Relaxed structures: amorphous C60B18N17Si5 at 3.048 g/cm³

A learned potential made each cell by melting and quenching, and DFT then relaxed it at 0 K.

A cell of the glass, at a fixed density (B17C59N17Si5), relaxed in r2SCAN+rVV10:
98
Lattice="8.8469 0 0 0 8.8469 0 0 0 8.8469" pbc="T T T"
B 7.994 0.284 0.077
B 4.731 2.825 0.13
C 6.113 6.445 0.098
B 0.528 7.029 0.122
C 0.272 2.599 0.17
N 5.797 1.833 0.317
Si 2.573 4.43 0.507
C 6.803 5.312 0.527
B 7.158 2.495 0.693
N 4.849 8.475 0.687
N 3.551 3.057 0.79
N 8.403 7.963 0.818
C 8.399 1.503 0.877
B 5.169 7.112 1.048
B 5.683 0.65 1.141
C 1.216 3.28 1.054
C 2.549 0.823 1.347
C 2.559 2.317 1.525
C 6.338 4.592 1.667
C 6.938 3.244 2.013
C 0.536 3.99 2.137
C 0.089 1.132 2.212
C 0.007 8.487 2.181
C 2.543 5.194 2.288
C 2.939 0.049 2.394
C 5.219 5.028 2.448
C 4.708 6.452 2.37
C 1.128 5.176 2.483
C 3.208 6.458 2.479
C 2.409 7.56 2.484
C 6.335 0.741 2.591
C 0.97 7.471 2.641
C 8.125 3.787 2.705
C 0.358 6.263 2.831
C 6.22 2.273 2.919
C 7.801 0.419 3.017
C 2.541 2.592 3.024
C 4.499 4.05 3.114
B 1.025 1.984 3.293
C 3.034 4.119 3.256
C 5.375 0.003 3.519
C 3.839 0.455 3.499
C 4.945 2.732 3.508
B 7.898 5.893 3.487
C 5.379 7.269 3.536
C 3.689 1.919 3.773
C 7.874 4.438 3.897
C 6.601 6.485 4.102
B 8.023 1.093 4.421
C 6.259 2.635 4.382
N 0.413 1.839 4.568
B 5.865 5.196 4.731
C 6.821 3.951 4.802
B 2.632 4.256 4.774
N 3.53 8.693 4.788
C 5.68 0.429 5
N 1.014 7.684 5.052
C 6.706 1.461 5.234
Si 4.43 7.109 5.197
C 3.585 2.05 5.28
N 1.647 5.162 5.303
B 1.771 6.556 5.392
C 7.106 7.182 5.398
N 4.758 5.435 5.605
B 8.535 7.911 5.586
B 2.247 8.446 5.558
C 4.34 0.78 5.729
N 3.357 3.312 5.651
C 5.954 8.053 5.753
B 1.004 2.094 5.887
C 7.299 3.954 6.206
N 2.891 7.142 6.185
C 2.027 0.861 6.338
C 7.112 6.409 6.687
N 8.528 8.778 6.715
C 6.893 1.675 6.769
N 1.251 3.245 6.793
Si 4.144 4.345 6.791
Si 0.753 4.83 6.802
C 0.668 0.896 6.941
C 7.685 5.152 6.908
C 7.503 2.923 7.06
C 6.057 8.382 7.171
C 4.752 0.463 7.258
C 7.339 0.376 7.435
B 5.523 1.837 7.593
N 5.009 3.264 7.664
C 6.399 7.024 7.703
C 1.983 1.027 7.776
B 1.084 2.231 7.836
Si 3.125 6.951 7.868
N 3.241 5.25 7.985
C 7.91 3.355 8.42
C 7.904 4.863 8.423
C 3.99 8.567 8.374
N 0.427 5.608 8.503
N 1.836 7.591 8.75
C 2.435 0.135 8.843

A cell of the glass, at a fixed density (B19C61N17Si5), relaxed in r2SCAN+rVV10:
102
Lattice="8.9515 0 0 0 8.9515 0 0 0 8.9515" pbc="T T T"
N 3.621 6.519 0.022
C 6.538 4.027 0.107
C 0.667 8.434 0.103
C 7.83 3.132 0.28
B 3.659 5.014 0.258
B 0.768 4.378 0.492
C 8.012 6.496 0.545
C 7.235 1.823 0.616
C 4.697 2.189 0.625
C 1.614 5.581 0.75
B 1.825 0.338 0.759
C 8.947 7.558 0.904
N 3.11 8.762 0.889
Si 4.805 0.043 1.007
N 8.85 3.533 1.219
B 3.319 7.291 1.34
C 3.76 2.818 1.392
C 6.397 4.719 1.402
C 7.367 5.817 1.611
B 6.033 2.177 1.659
C 3.834 4.287 1.671
B 7.399 0.896 1.821
N 1.588 1.344 1.932
C 1.893 6.497 1.952
B 2.583 2.324 2.145
N 4.66 7.507 2.056
N 5.975 0.782 2.276
C 5.173 4.606 2.269
C 0.671 7.447 2.252
C 6.234 3.543 2.455
Si 0.242 2.612 2.666
B 2.702 4.616 2.681
N 8.361 0.811 2.814
C 7.562 6.194 2.886
N 1.965 3.367 2.986
Si 1.41 0.012 3.129
B 5.186 6.973 3.235
C 2.23 5.89 3.345
C 8.565 7.176 3.372
C 5.215 5.459 3.465
C 5.664 0.744 3.698
C 6.996 3.934 3.682
N 8.267 3.53 3.833
C 6.721 5.44 3.811
N 2.974 8.494 3.773
C 8.124 8.723 3.838
B 4.024 0.502 3.969
B 3.039 7.043 4.019
N 3.766 1.918 4.257
B 5.187 2.216 4.348
C 6.745 8.806 4.441
C 1.227 5.489 4.531
Si 2.517 3.002 4.695
C 0.233 6.674 4.715
C 5.936 7.52 4.65
C 0.395 0.08 4.756
B 0.276 4.074 4.867
N 5.815 3.363 5.015
C 6.633 6.175 5.083
N 1.004 2.72 5.254
Si 5.014 5.058 5.401
N 3.442 6.548 5.357
C 0.804 7.817 5.381
B 0.278 1.457 5.573
C 6.758 0.641 5.689
N 3.281 4.203 5.726
B 2.37 5.551 5.72
C 5.017 8.12 5.694
C 7.949 6.19 5.777
C 7.678 1.66 5.952
C 8.506 4.836 6.145
C 3.806 7.642 6.114
C 5.426 0.366 6.232
B 6.604 2.919 6.227
C 1.448 7.707 6.731
C 2.846 8.425 6.755
C 7.516 4.012 6.923
C 4.623 1.194 7.039
C 0.662 5.05 7.083
C 7.838 6.84 7.094
C 3.176 0.808 7.173
C 0.613 1.037 7.224
B 3.273 3.755 7.151
C 1.682 6.098 7.16
N 7.947 8.17 7.339
C 8.203 1.736 7.402
C 5.29 5.377 7.418
C 5.741 2.191 7.515
C 1.959 1.611 7.61
C 0.415 8.572 7.611
C 2.039 2.986 7.678
C 8.4 3.152 7.822
C 0.808 3.822 7.885
C 6.742 4.931 7.889
C 4.396 4.27 8.043
B 6.793 8.707 8.072
C 6.942 1.295 8.212
C 7.604 6.089 8.195
B 4.906 6.799 8.176
C 2.331 6.011 8.533
C 5.323 3.162 8.569
N 5.611 8.026 8.598

A cell of the glass, at a fixed density (B17C59N17Si5), relaxed in r2SCAN+rVV10:
98
Lattice="8.8469 0 0 0 8.8469 0 0 0 8.8469" pbc="T T T"
N 0.631 7.125 0.088
Si 3.328 7.175 0.062
N 6.946 7.644 0.092
C 3.399 2.649 0.338
C 0.693 1.927 0.369
B 1.112 5.826 0.51
B 1.129 8.439 0.513
N 2.555 8.665 0.475
B 7.341 0.422 0.584
N 0.102 0.567 0.572
N 2.501 5.76 0.65
N 0.136 4.863 0.89
Si 7.457 5.811 0.888
B 3.354 1.033 1
N 4.606 6.924 1.285
C 7.231 2.773 1.446
C 5.07 4.128 1.424
Si 0.239 3.214 1.629
C 3.608 3.559 1.576
C 3.117 5.101 1.747
C 4.519 5.583 1.882
C 7.069 1.344 1.954
C 4.291 0.6 2.167
C 6.277 3.757 2.251
B 4.398 7.914 2.334
B 5.764 0.736 2.493
C 2.983 1.338 2.502
C 7.03 5.165 2.642
C 3.096 2.817 2.796
B 1.599 8.106 2.891
N 1.828 0.664 3.01
C 2.396 5.593 2.986
Si 7.961 0.253 3.117
N 0.203 7.709 3.104
C 1.641 3.291 3.178
N 6.345 8.475 3.289
C 4.748 5.809 3.378
C 1.519 4.738 3.467
C 2.527 6.992 3.527
C 6.288 3.149 3.597
C 8.064 4.581 3.563
C 6.157 5.824 3.628
C 4.012 7.237 3.7
C 3.908 3.124 4.15
C 7.616 3.395 4.058
C 0.347 5.27 4.206
B 1.293 1.029 4.382
B 4.112 4.745 4.425
C 0.257 6.862 4.36
C 5.327 2.733 4.456
N 8.526 1.148 4.594
C 1.642 2.609 4.588
B 5.915 8.415 4.629
N 6.642 6.087 4.84
C 4.431 8.132 4.898
C 1.675 7.241 4.955
C 3.005 2.588 5.099
C 8.159 2.572 5.14
B 7.797 7.005 5.313
C 1.927 8.698 5.396
C 3.395 0.157 5.622
C 0.647 3.151 5.572
C 0.484 4.652 5.591
N 6.963 8.31 5.579
N 4.58 5.173 5.703
B 7.996 0.365 5.765
C 5.735 2.462 5.854
B 5.771 5.841 5.935
C 2.151 6.413 6.101
C 3.39 1.676 6.216
C 7.059 2.49 6.213
C 1.682 5.163 6.25
C 4.096 7.964 6.429
B 1.317 0.463 6.633
B 8.268 5.154 6.636
N 8.17 6.541 6.668
N 8.767 0.269 6.936
C 4.692 2.085 6.939
C 1.297 2.926 6.944
C 2.222 4.122 7.034
C 3.296 6.809 6.981
C 2.153 1.64 7.125
C 4.144 5.551 7.059
N 7.429 4.407 7.445
C 5.103 8.415 7.425
C 3.49 4.284 7.494
C 5.609 6.021 7.516
C 7.52 2.973 7.604
C 5.358 0.948 7.703
Si 8.355 7.692 7.811
B 0.149 2.625 7.957
C 4.321 3.212 8.059
C 5.789 7.419 8.054
C 6.39 4.987 8.303
C 6.337 1.276 8.563
B 2.165 1.966 8.668
C 6.631 2.696 8.835
C 5.544 3.788 8.812

A cell of the glass, at a fixed density (B19C61N17Si5), relaxed in r2SCAN+rVV10:
102
Lattice="8.9515 0 0 0 8.9515 0 0 0 8.9515" pbc="T T T"
C 1.149 5.157 0.082
B 5.563 5.881 0.332
C 1.894 0.732 0.515
C 0.552 1.485 0.485
C 2.982 1.782 0.607
C 6.875 0.909 0.703
B 6.48 3.516 0.659
C 8.294 0.444 0.768
C 4.372 5.064 0.843
C 4.46 8.78 0.826
C 4.193 1.311 0.994
C 0.034 4.883 0.96
C 7.653 7.051 1.001
C 2.404 3.079 1.094
C 5.903 8.716 1.124
C 6.309 7.318 1.365
C 1 2.565 1.542
C 8.103 5.81 1.481
N 0.99 7.844 1.596
C 2.093 8.838 1.826
C 0.253 3.796 1.898
B 8.534 8.369 1.909
C 5.735 3.298 2.045
B 3.486 7.969 1.973
C 6.194 0.893 2.099
C 5.079 1.9 2.062
C 4.49 4.327 2.087
B 1.471 6.67 2.309
C 3.172 3.487 2.366
N 2.837 6.599 2.375
C 1.104 1.835 2.838
B 5.678 6.728 2.834
C 7.835 5.755 2.945
C 0.964 4.515 3.103
C 1.9 0.659 3.156
B 3.882 2.297 3.193
C 4.89 5.243 3.227
C 0.482 5.894 3.233
C 6.978 0.754 3.319
C 8.737 3.651 3.342
N 2.273 4.191 3.308
N 4.534 7.706 3.283
C 7.857 8.38 3.339
C 6.398 3.33 3.501
B 3.748 6.243 3.535
C 7.071 6.962 3.572
C 7.537 4.41 3.749
N 3.213 1.08 3.772
C 0.333 2.389 3.75
C 6.961 1.932 4.038
C 0.044 8.119 4.312
B 5.269 4.058 4.37
C 0.508 6.76 4.352
N 4.04 3.081 4.625
Si 4.005 8.624 4.566
B 1.387 8.928 4.578
Si 2.78 4.3 4.896
C 0.152 1.892 5.048
N 3.36 5.913 5.098
C 7.08 6.72 5.093
B 7.179 5.096 5.24
N 2.503 8.118 5.18
C 7.785 1.795 5.289
Si 3.233 1.768 5.518
N 1.238 1.149 5.631
N 5.691 4.639 5.732
N 0.717 6.425 5.71
B 8.371 7.49 5.667
B 2.31 6.836 5.839
N 4.595 0.623 5.929
B 4.665 5.82 6.048
C 5.91 6.961 5.968
N 1.497 4.095 6.061
B 0.377 4.99 6.175
C 7.365 1.038 6.468
N 7.983 4.634 6.482
C 8.255 8.748 6.727
B 5.856 1.098 6.774
B 0.756 0.59 7.063
N 3.194 2.422 7.082
Si 6.488 4.11 7.192
C 6.245 7.284 7.268
C 4.668 0.417 7.46
Si 1.737 3.138 7.47
C 2.629 6.659 7.496
N 5.693 2.475 7.641
C 3.96 5.877 7.583
C 7.548 7.878 7.621
B 7.916 1.917 7.704
B 4.241 1.887 7.912
C 0.446 1.939 7.973
C 2.891 7.952 8.004
C 5.081 6.921 8.18
C 4.279 8.226 8.345
C 1.738 8.719 8.31
C 1.392 6.345 8.377
C 6.762 2.194 8.747
C 3.584 4.889 8.729
N 6.419 4.721 8.801
C 2.261 4.163 8.912
C 0.818 7.618 8.852
C 8.282 7.863 8.874
